Relaxed structures from a DFT study of CHCC adsorbed on Si-terminated CoSi2(111)

They can include metastable forms and reference structures, such as a clean host or a free molecule. Learned potentials proposed many of the starting structures, and made any amorphous part.

A slab (C3Co36HSi72), relaxed in rev-vdW-DF2 with the first 54 atoms held:
112
Lattice="11.3475 0 0 -5.6737 9.8272 0 0 0 27.5" pbc="T T F"
Si 0 2.184 6
Si 3.783 2.184 6
Si 7.565 2.184 6
Si -1.891 5.46 6
Si 1.891 5.46 6
Si 5.674 5.46 6
Si -3.782 8.735 6
Si 0 8.735 6
Si 3.783 8.735 6
Co 1.891 1.092 6.772
Co 5.674 1.092 6.772
Co 9.456 1.092 6.772
Co 0 4.368 6.772
Co 3.783 4.368 6.772
Co 7.565 4.368 6.772
Co -1.891 7.643 6.772
Co 1.891 7.643 6.772
Co 5.674 7.643 6.772
Si 0 0 7.544
Si 3.783 0 7.544
Si 7.565 0 7.544
Si -1.891 3.276 7.544
Si 1.891 3.276 7.544
Si 5.674 3.276 7.544
Si -3.783 6.552 7.544
Si 0 6.552 7.544
Si 3.783 6.552 7.544
Si 1.891 1.092 9.088
Si 5.674 1.092 9.088
Si 9.456 1.092 9.088
Si 0 4.368 9.088
Si 3.783 4.368 9.088
Si 7.565 4.368 9.088
Si -1.891 7.643 9.088
Si 1.891 7.643 9.088
Si 5.674 7.643 9.088
Co 0 0 9.861
Co 3.783 0 9.861
Co 7.565 0 9.861
Co -1.891 3.276 9.861
Co 1.891 3.276 9.861
Co 5.674 3.276 9.861
Co -3.783 6.552 9.861
Co 0 6.552 9.861
Co 3.783 6.552 9.861
Si 0 2.184 10.633
Si 3.783 2.184 10.633
Si 7.565 2.184 10.633
Si -1.891 5.46 10.633
Si 1.891 5.46 10.633
Si 5.674 5.46 10.633
Si -3.782 8.735 10.633
Si 0 8.735 10.633
Si 3.783 8.735 10.633
Si -1.864 3.262 12.188
Si 1.919 3.267 12.185
Si 5.692 3.267 12.195
Si -3.759 6.522 12.194
Si 0.033 6.533 12.194
Si 3.803 6.532 12.183
Si -5.644 9.806 12.189
Si -1.85 9.824 12.191
Si 1.919 9.81 12.188
Co 0.026 2.168 12.933
Co 7.588 2.171 12.928
Co -1.864 5.442 12.947
Co -3.741 8.716 12.913
Co 0.032 8.723 12.943
Co 3.803 8.719 12.945
Co 3.802 2.184 12.951
Co 1.919 5.442 12.957
Co 5.686 5.444 12.962
Si 1.912 1.077 13.693
Si 5.69 1.087 13.705
Si 9.469 1.082 13.692
Si 0.029 4.351 13.713
Si 7.581 4.354 13.708
Si -1.863 7.63 13.707
Si 1.912 7.625 13.717
Si 5.698 7.634 13.68
Si 3.801 4.363 13.765
Si -0.013 2.155 15.228
Si 7.582 2.176 15.235
Si -3.732 8.728 15.211
Si 3.775 2.191 15.262
Si -1.862 5.442 15.258
Si 1.922 5.437 15.257
Si 5.672 5.446 15.293
Si 0.031 8.719 15.257
Si 3.802 8.745 15.25
Co 1.898 1.062 15.993
Co 5.672 1.085 16.003
Co 9.457 1.086 16.006
Co 0.041 4.336 16.019
Co 7.586 4.365 16.015
Co -1.867 7.637 16.018
Co 1.911 7.611 16.02
Co 5.738 7.665 15.962
Co 3.798 4.364 16.128
Si 0.013 0.002 16.648
Si 7.557 0.009 16.674
Si 5.743 3.234 16.666
Si -1.885 3.268 16.691
Si -0.014 6.527 16.673
Si -3.753 6.554 16.664
Si 3.895 6.691 16.729
Si -1.887 9.821 16.677
Si 1.818 3.13 16.8
C 2.94 3.977 17.94
C 3.235 5.14 18.411
C 3.5 6.45 18.52
H 3.501 7.09 19.399

A slab (C3Co36HSi72), relaxed in rev-vdW-DF2 with the first 54 atoms held:
112
Lattice="11.3475 0 0 -5.6737 9.8272 0 0 0 27.5" pbc="T T F"
Si 0 2.184 6
Si 3.783 2.184 6
Si 7.565 2.184 6
Si -1.891 5.46 6
Si 1.891 5.46 6
Si 5.674 5.46 6
Si -3.782 8.735 6
Si 0 8.735 6
Si 3.783 8.735 6
Co 1.891 1.092 6.772
Co 5.674 1.092 6.772
Co 9.456 1.092 6.772
Co 0 4.368 6.772
Co 3.783 4.368 6.772
Co 7.565 4.368 6.772
Co -1.891 7.643 6.772
Co 1.891 7.643 6.772
Co 5.674 7.643 6.772
Si 0 0 7.544
Si 3.783 0 7.544
Si 7.565 0 7.544
Si -1.891 3.276 7.544
Si 1.891 3.276 7.544
Si 5.674 3.276 7.544
Si -3.783 6.552 7.544
Si 0 6.552 7.544
Si 3.783 6.552 7.544
Si 1.891 1.092 9.088
Si 5.674 1.092 9.088
Si 9.456 1.092 9.088
Si 0 4.368 9.088
Si 3.783 4.368 9.088
Si 7.565 4.368 9.088
Si -1.891 7.643 9.088
Si 1.891 7.643 9.088
Si 5.674 7.643 9.088
Co 0 0 9.861
Co 3.783 0 9.861
Co 7.565 0 9.861
Co -1.891 3.276 9.861
Co 1.891 3.276 9.861
Co 5.674 3.276 9.861
Co -3.783 6.552 9.861
Co 0 6.552 9.861
Co 3.783 6.552 9.861
Si 0 2.184 10.633
Si 3.783 2.184 10.633
Si 7.565 2.184 10.633
Si -1.891 5.46 10.633
Si 1.891 5.46 10.633
Si 5.674 5.46 10.633
Si -3.782 8.735 10.633
Si 0 8.735 10.633
Si 3.783 8.735 10.633
Si -1.877 3.277 12.177
Si 1.906 3.269 12.175
Si 5.686 3.269 12.196
Si 0.02 6.54 12.187
Si 3.804 6.536 12.193
Si -3.756 6.557 12.196
Si -5.656 9.816 12.168
Si -1.884 9.815 12.192
Si 1.921 9.818 12.19
Co 0.012 2.179 12.915
Co 3.779 2.172 12.947
Co 7.587 2.183 12.943
Co 5.706 5.457 12.937
Co 0.02 8.731 12.925
Co 3.81 8.716 12.944
Co 1.909 5.44 12.956
Co -1.875 5.452 12.96
Co -3.778 8.741 12.967
Si 1.889 1.094 13.738
Si 5.684 1.088 13.694
Si 9.469 1.077 13.693
Si 0.012 4.4 13.727
Si 3.807 4.361 13.71
Si 7.587 4.359 13.739
Si -1.881 7.644 13.712
Si 1.904 7.635 13.711
Si 5.69 7.632 13.745
Si -0.005 2.301 15.103
Si 7.591 2.149 15.245
Si 3.772 2.157 15.243
Si 5.717 5.447 15.237
Si 0.008 8.735 15.235
Si 3.802 8.721 15.245
Si -1.863 5.445 15.286
Si 1.906 5.428 15.271
Si -3.802 8.78 15.275
Co 5.671 1.089 15.993
Co 9.519 1.083 15.996
Co 3.848 4.372 16.012
Co 1.91 7.634 16.015
Co -1.911 7.667 16.012
Co 1.782 1.184 16.096
Co 0.009 4.365 16.113
Co 7.582 4.363 16.072
Co 5.685 7.591 16.086
Si 7.566 0.004 16.645
Si 3.755 0.037 16.665
Si 5.69 3.254 16.676
Si -3.752 6.54 16.691
Si 3.767 6.525 16.67
Si -0.005 6.622 16.664
C -0.081 1.601 16.928
Si 2.152 3.311 16.906
Si 9.294 3.265 16.893
Si 5.667 9.589 16.947
C -0.352 2.912 17.625
C 0.715 3.763 17.993
H 0.651 4.543 18.753

A slab (C3Co36HSi72), relaxed in rev-vdW-DF2 with the first 54 atoms held:
112
Lattice="11.3475 0 0 -5.6737 9.8272 0 0 0 27.5" pbc="T T F"
Si 0 2.184 6
Si 3.783 2.184 6
Si 7.565 2.184 6
Si -1.891 5.46 6
Si 1.891 5.46 6
Si 5.674 5.46 6
Si -3.782 8.735 6
Si 0 8.735 6
Si 3.783 8.735 6
Co 1.891 1.092 6.772
Co 5.674 1.092 6.772
Co 9.456 1.092 6.772
Co 0 4.368 6.772
Co 3.783 4.368 6.772
Co 7.565 4.368 6.772
Co -1.891 7.643 6.772
Co 1.891 7.643 6.772
Co 5.674 7.643 6.772
Si 0 0 7.544
Si 3.783 0 7.544
Si 7.565 0 7.544
Si -1.891 3.276 7.544
Si 1.891 3.276 7.544
Si 5.674 3.276 7.544
Si -3.783 6.552 7.544
Si 0 6.552 7.544
Si 3.783 6.552 7.544
Si 1.891 1.092 9.088
Si 5.674 1.092 9.088
Si 9.456 1.092 9.088
Si 0 4.368 9.088
Si 3.783 4.368 9.088
Si 7.565 4.368 9.088
Si -1.891 7.643 9.088
Si 1.891 7.643 9.088
Si 5.674 7.643 9.088
Co 0 0 9.861
Co 3.783 0 9.861
Co 7.565 0 9.861
Co -1.891 3.276 9.861
Co 1.891 3.276 9.861
Co 5.674 3.276 9.861
Co -3.783 6.552 9.861
Co 0 6.552 9.861
Co 3.783 6.552 9.861
Si 0 2.184 10.633
Si 3.783 2.184 10.633
Si 7.565 2.184 10.633
Si -1.891 5.46 10.633
Si 1.891 5.46 10.633
Si 5.674 5.46 10.633
Si -3.782 8.735 10.633
Si 0 8.735 10.633
Si 3.783 8.735 10.633
Si -1.882 3.267 12.195
Si 1.926 3.251 12.192
Si 5.703 3.253 12.19
Si -3.746 6.539 12.193
Si 0.027 6.544 12.183
Si 3.81 6.536 12.185
Si -5.64 9.81 12.19
Si -1.857 9.811 12.182
Si 1.913 9.812 12.191
Co 0.014 2.174 12.921
Co 1.917 5.439 12.93
Co 5.7 5.443 12.926
Co -3.746 8.724 12.948
Co 3.813 8.724 12.927
Co 3.823 2.159 12.956
Co 7.574 2.163 12.959
Co -1.86 5.454 12.954
Co 0.021 8.731 12.955
Si 1.907 1.085 13.687
Si 9.47 1.079 13.711
Si 0.022 4.358 13.71
Si 3.809 4.352 13.702
Si 7.588 4.358 13.715
Si -1.871 7.635 13.747
Si 1.91 7.629 13.688
Si 5.694 7.627 13.695
Si 5.696 1.071 13.783
Si -0.009 2.193 15.224
Si 1.946 5.429 15.23
Si 5.693 5.443 15.236
Si 0.012 8.705 15.241
Si 3.802 8.721 15.231
Si 7.551 2.146 15.283
Si 3.809 2.178 15.255
Si -1.855 5.472 15.275
Si -3.789 8.705 15.255
Co 1.858 1.103 15.976
Co 9.47 1.084 16.019
Co 3.816 4.338 16.018
Co 0.022 4.363 16.019
Co 7.598 4.352 16.015
Co 1.906 7.62 15.976
Co 5.675 7.628 16.003
Co -1.907 7.655 16.097
Co 5.697 1.038 16.185
Si 3.67 0.083 16.65
Si -1.868 3.269 16.684
Si 1.896 3.279 16.667
Si 5.712 3.302 16.699
Si 3.79 6.536 16.69
Si 7.518 6.513 16.67
Si 1.969 9.775 16.699
Si 5.662 9.815 16.674
Si 0.097 6.463 16.79
C -0.879 7.542 17.892
C 4.831 0.292 18.119
C -0.834 8.757 18.302
H 4.76 1.026 18.922

A slab (C3Co36HSi72), relaxed in rev-vdW-DF2 with the first 54 atoms held:
112
Lattice="11.3475 0 0 -5.6737 9.8272 0 0 0 27.5" pbc="T T F"
Si 0 2.184 6
Si 3.783 2.184 6
Si 7.565 2.184 6
Si -1.891 5.46 6
Si 1.891 5.46 6
Si 5.674 5.46 6
Si -3.782 8.735 6
Si 0 8.735 6
Si 3.783 8.735 6
Co 1.891 1.092 6.772
Co 5.674 1.092 6.772
Co 9.456 1.092 6.772
Co 0 4.368 6.772
Co 3.783 4.368 6.772
Co 7.565 4.368 6.772
Co -1.891 7.643 6.772
Co 1.891 7.643 6.772
Co 5.674 7.643 6.772
Si 0 0 7.544
Si 3.783 0 7.544
Si 7.565 0 7.544
Si -1.891 3.276 7.544
Si 1.891 3.276 7.544
Si 5.674 3.276 7.544
Si -3.783 6.552 7.544
Si 0 6.552 7.544
Si 3.783 6.552 7.544
Si 1.891 1.092 9.088
Si 5.674 1.092 9.088
Si 9.456 1.092 9.088
Si 0 4.368 9.088
Si 3.783 4.368 9.088
Si 7.565 4.368 9.088
Si -1.891 7.643 9.088
Si 1.891 7.643 9.088
Si 5.674 7.643 9.088
Co 0 0 9.861
Co 3.783 0 9.861
Co 7.565 0 9.861
Co -1.891 3.276 9.861
Co 1.891 3.276 9.861
Co 5.674 3.276 9.861
Co -3.783 6.552 9.861
Co 0 6.552 9.861
Co 3.783 6.552 9.861
Si 0 2.184 10.633
Si 3.783 2.184 10.633
Si 7.565 2.184 10.633
Si -1.891 5.46 10.633
Si 1.891 5.46 10.633
Si 5.674 5.46 10.633
Si -3.782 8.735 10.633
Si 0 8.735 10.633
Si 3.783 8.735 10.633
Si -1.866 3.265 12.191
Si 1.923 3.26 12.188
Si 5.704 3.261 12.183
Si -3.75 6.543 12.186
Si 0.029 6.533 12.195
Si 3.807 6.539 12.186
Si -5.649 9.81 12.18
Si -1.84 9.801 12.198
Si 1.896 9.801 12.196
Co 3.82 2.166 12.926
Co 7.581 2.168 12.926
Co 5.699 5.442 12.915
Co -1.87 5.452 12.949
Co -3.734 8.728 12.936
Co 3.781 8.722 12.939
Co 0.024 2.177 12.952
Co 1.92 5.449 12.951
Co 0.026 8.692 12.995
Si 1.92 1.082 13.677
Si 5.695 1.067 13.718
Si 9.467 1.079 13.677
Si 0.019 4.369 13.71
Si 3.812 4.354 13.698
Si 7.578 4.354 13.697
Si 5.696 7.645 13.653
Si -1.887 7.621 13.771
Si 1.926 7.618 13.776
Si 3.834 2.176 15.235
Si 7.563 2.175 15.235
Si 5.695 5.474 15.194
Si 0.023 2.209 15.261
Si -1.87 5.435 15.261
Si 1.916 5.433 15.26
Si -3.757 8.736 15.264
Si 0.022 8.651 15.324
Si 3.8 8.738 15.264
Co 5.693 7.735 15.904
Co 5.698 1.039 16.023
Co 1.943 1.108 15.958
Co 9.449 1.104 15.957
Co 0.023 4.374 16.024
Co 3.83 4.355 15.998
Co 7.559 4.355 15.996
Co -1.96 7.578 16.124
Co 2.006 7.574 16.131
Si 0.022 0.14 16.695
Si 5.691 3.24 16.673
Si 1.936 3.276 16.66
Si 9.443 3.276 16.658
Si -1.875 9.813 16.673
Si 1.907 9.809 16.684
Si 0.014 6.555 16.75
Si 3.965 6.429 16.895
Si 7.418 6.434 16.884
C 5.691 6.957 17.774
C 5.691 8.214 18.242
C 5.694 9.502 18.503
H 0.021 0.208 19.451

A slab (C3Co36HSi72), relaxed in rev-vdW-DF2 with the first 54 atoms held:
112
Lattice="11.3475 0 0 -5.6737 9.8272 0 0 0 27.5" pbc="T T F"
Si 0 2.184 6
Si 3.783 2.184 6
Si 7.565 2.184 6
Si -1.891 5.46 6
Si 1.891 5.46 6
Si 5.674 5.46 6
Si -3.782 8.735 6
Si 0 8.735 6
Si 3.783 8.735 6
Co 1.891 1.092 6.772
Co 5.674 1.092 6.772
Co 9.456 1.092 6.772
Co 0 4.368 6.772
Co 3.783 4.368 6.772
Co 7.565 4.368 6.772
Co -1.891 7.643 6.772
Co 1.891 7.643 6.772
Co 5.674 7.643 6.772
Si 0 0 7.544
Si 3.783 0 7.544
Si 7.565 0 7.544
Si -1.891 3.276 7.544
Si 1.891 3.276 7.544
Si 5.674 3.276 7.544
Si -3.783 6.552 7.544
Si 0 6.552 7.544
Si 3.783 6.552 7.544
Si 1.891 1.092 9.088
Si 5.674 1.092 9.088
Si 9.456 1.092 9.088
Si 0 4.368 9.088
Si 3.783 4.368 9.088
Si 7.565 4.368 9.088
Si -1.891 7.643 9.088
Si 1.891 7.643 9.088
Si 5.674 7.643 9.088
Co 0 0 9.861
Co 3.783 0 9.861
Co 7.565 0 9.861
Co -1.891 3.276 9.861
Co 1.891 3.276 9.861
Co 5.674 3.276 9.861
Co -3.783 6.552 9.861
Co 0 6.552 9.861
Co 3.783 6.552 9.861
Si 0 2.184 10.633
Si 3.783 2.184 10.633
Si 7.565 2.184 10.633
Si -1.891 5.46 10.633
Si 1.891 5.46 10.633
Si 5.674 5.46 10.633
Si -3.782 8.735 10.633
Si 0 8.735 10.633
Si 3.783 8.735 10.633
Si -1.88 3.256 12.189
Si 1.911 3.271 12.195
Si 5.683 3.268 12.193
Si -3.768 6.543 12.187
Si 3.801 6.546 12.176
Si 0.021 6.552 12.19
Si -5.649 9.815 12.177
Si -1.867 9.802 12.197
Si 1.901 9.824 12.167
Co 0.017 2.167 12.945
Co 3.794 2.159 12.936
Co 7.565 2.174 12.945
Co -1.875 5.447 12.922
Co 3.795 8.731 12.914
Co 1.914 5.471 12.952
Co 5.677 5.458 12.954
Co -3.768 8.726 12.961
Co 0.032 8.728 12.968
Si 1.895 1.079 13.739
Si 5.679 1.083 13.745
Si 9.456 1.09 13.695
Si 3.788 4.35 13.71
Si 0.011 4.362 13.695
Si 7.571 4.363 13.709
Si -1.873 7.634 13.713
Si 1.913 7.645 13.745
Si 5.714 7.621 13.723
Si 3.898 8.686 15.105
Si -0.033 2.181 15.247
Si 3.767 2.155 15.236
Si 7.555 2.176 15.246
Si -1.877 5.455 15.232
Si 1.885 5.485 15.25
Si 5.655 5.463 15.268
Si -3.792 8.72 15.287
Si 0.062 8.732 15.276
Co 9.429 1.042 15.998
Co 3.767 4.31 16.013
Co 0.008 4.372 15.995
Co 7.561 4.358 16.01
Co -1.845 7.649 16.012
Co 1.891 1.084 16.073
Co 5.635 1.109 16.084
Co 5.678 7.641 16.11
Co 2.038 7.696 16.102
Si -1.884 3.274 16.646
Si 1.872 3.277 16.676
Si 5.67 3.305 16.673
Si -3.713 6.522 16.658
Si 0.053 6.558 16.668
Si -1.91 9.807 16.692
Si 0.082 0.15 16.894
Si 3.688 6.307 16.912
C 3.325 9.097 16.933
Si 7.373 0.129 16.953
C 4.6 8.676 17.621
C 4.806 7.326 17.988
H 5.515 6.993 18.747
